Relaxed surfaces of CsS8Sc8Ge2 (P2/m)

Miller indices refer to the conventional cell with roughly a = 6.5 Å, b = 3.8 Å, c = 17.7 Å, beta = 97.1°. A slab's termination, or an adsorbate's site, needn't be the most stable one. Unless it was free, the lattice is the bulk crystal's, which may come from another functional.

A (001) slab (2 Cs, 4 Ge, 16 S and 16 Sc atoms), relaxed in r2SCAN:
38
Lattice="7.5257 0 0 3.7415 6.5297 0 0 0 33.9935" pbc="T T F"
Cs 11.251 6.52 8.501
S 7.565 2.202 10.937
S 5.671 5.469 10.937
S 3.761 2.18 10.953
S 9.39 5.442 10.97
Sc 1.903 1.103 12.225
Sc 5.659 1.118 12.249
Sc 3.783 4.355 12.249
Sc 7.512 4.353 12.212
Ge 0.038 0.022 13.919
Ge 5.674 3.288 13.922
S 3.802 0.021 13.961
S 1.908 3.288 13.961
Sc 3.836 2.223 15.445
Sc 7.552 2.192 15.427
Sc 5.656 5.463 15.427
Sc 9.473 5.49 15.44
S 1.92 1.112 16.997
S 5.682 1.112 16.997
S 3.79 4.377 16.997
S 7.553 4.377 16.997
Sc 0.003 0.002 18.549
Sc 3.813 0.033 18.567
Sc 1.924 3.292 18.567
Sc 5.634 3.265 18.553
S 7.563 2.204 20.033
S 5.673 5.466 20.033
Ge 3.801 2.203 20.074
Ge 9.432 5.466 20.071
Sc 5.705 1.107 21.745
Sc 3.797 4.4 21.745
Sc 1.936 1.122 21.769
Sc 7.594 4.401 21.782
S 0.078 0.045 23.04
S 5.716 3.313 23.024
S 3.8 0.023 23.056
S 1.909 3.286 23.056
Cs 3.855 2.234 25.492

A (001) slab with Cs beyond the crystal's formula (2 Cs, 2 Ge, 8 S and 8 Sc atoms), relaxed in r2SCAN:
20
Lattice="3.7735 0 0 0 6.5113 0 0 0 33.9935" pbc="T T F"
Cs 0 0.027 8.562
S 1.887 1.155 10.952
S 0 4.344 10.955
Sc 0 2.2 12.311
Sc 1.887 5.455 12.311
Ge 0 0.044 13.928
S 1.887 3.3 13.958
Sc 1.887 1.117 15.45
Sc 0 4.426 15.474
S 0 2.219 16.997
S 1.887 5.474 16.997
Sc 0 0.011 18.52
Sc 1.887 3.321 18.544
S 1.887 1.137 20.036
Ge 0 4.393 20.066
Sc 0 2.237 21.682
Sc 1.887 5.494 21.683
S 0 0.093 23.039
S 1.887 3.282 23.042
Cs 0 4.41 25.431
